Relaxed crystal structures

LiSb(BO3)2 (R-3), relaxed in r2SCAN:
{"group": "R-3", "cell": {"a": 4.704, "c": 14.981}, "sites": [["Li", "3a", 0, 0, 0], ["Sb", "3b", 0, 0, 0.5], ["B", "6c", 0, 0, 0.2432], ["O", "18f", 0.282, 0.9801, 0.2442]]}

LiBi(BO3)2 (R-3), relaxed in r2SCAN:
{"group": "R-3", "cell": {"a": 4.798, "c": 15.33}, "sites": [["Li", "3a", 0, 0, 0], ["Bi", "3b", 0, 0, 0.5], ["B", "6c", 0, 0, 0.2461], ["O", "18f", 0.2863, 0.9991, 0.2471]]}

LiU(BO3)2 (R-3), relaxed in r2SCAN:
{"group": "R-3", "cell": {"a": 4.883, "c": 15.65}, "sites": [["Li", "3a", 0, 0, 0], ["U", "3b", 0, 0, 0.5], ["B", "6c", 0, 0, 0.2508], ["O", "18f", 0.2787, 0.9935, 0.2489]]}

LiSb(BO3)2 (P-31c), relaxed in r2SCAN:
{"group": "P-31c", "cell": {"a": 4.716, "c": 10.145}, "sites": [["Li", "2d", "2/3", "1/3", 0.25], ["Sb", "2b", 0, 0, 0], ["B", "4f", "1/3", "2/3", 0.1095], ["O", "12i", 0.0525, 0.6868, 0.1136]]}

LiSb(BO3)2 (P63/m), relaxed in r2SCAN:
{"group": "P6_3/m", "cell": {"a": 4.718, "c": 10.464}, "sites": [["Li", "2d", "2/3", "1/3", 0.25], ["Sb", "2b", 0, 0, 0], ["B", "4f", "1/3", "2/3", 0.1064], ["O", "12i", 0.0537, 0.6885, 0.1103]]}

LiSb(BO3)2 (R-3), relaxed in PBEsol:
{"group": "R-3", "cell": {"a": 4.714, "c": 15.002}, "sites": [["Li", "3a", 0, 0, 0], ["Sb", "3b", 0, 0, 0.5], ["B", "6c", 0, 0, 0.2427], ["O", "18f", 0.2837, 0.9827, 0.2443]]}

LiSb(BO3)2 (P63/m), relaxed in PBEsol:
{"group": "P6_3/m", "cell": {"a": 4.724, "c": 10.461}, "sites": [["Li", "2d", "2/3", "1/3", 0.25], ["Sb", "2b", 0, 0, 0], ["B", "4f", "1/3", "2/3", 0.1062], ["O", "12i", 0.0513, 0.6852, 0.1108]]}

LiSb(BO3)2 (R-3c), relaxed in r2SCAN:
{"group": "R-3c", "cell": {"a": 4.71, "c": 31.103}, "sites": [["Li", "6a", 0, 0, 0.25], ["Sb", "6b", 0, 0, 0], ["B", "12c", 0, 0, 0.3699], ["O", "36f", 0.0532, 0.6888, 0.0373]]}

LiSb(BO3)2 (Pc), relaxed in r2SCAN:
{"group": "Pn", "cell": {"a": 4.764, "b": 5.876, "c": 7.97, "beta": 88.8}, "sites": [["Li", "2a", 0.468, 0.0512, 0.228], ["Sb", "2a", -0.0164, 0.7447, 0.0543], ["B", "2a", 0.4889, 0.0004, 0.8986], ["B", "2a", 0.4783, 0.4989, 0.2024], ["O", "2a", 0.2054, -0.0294, 0.9137], ["O", "2a", 0.7589, 0.5449, 0.1975], ["O", "2a", 0.6591, 0.9592, 0.0338], ["O", "2a", 0.3108, 0.5525, 1.0707], ["O", "2a", 0.6115, 0.0844, 0.7542], ["O", "2a", 0.3679, 0.3688, 0.3323]]}
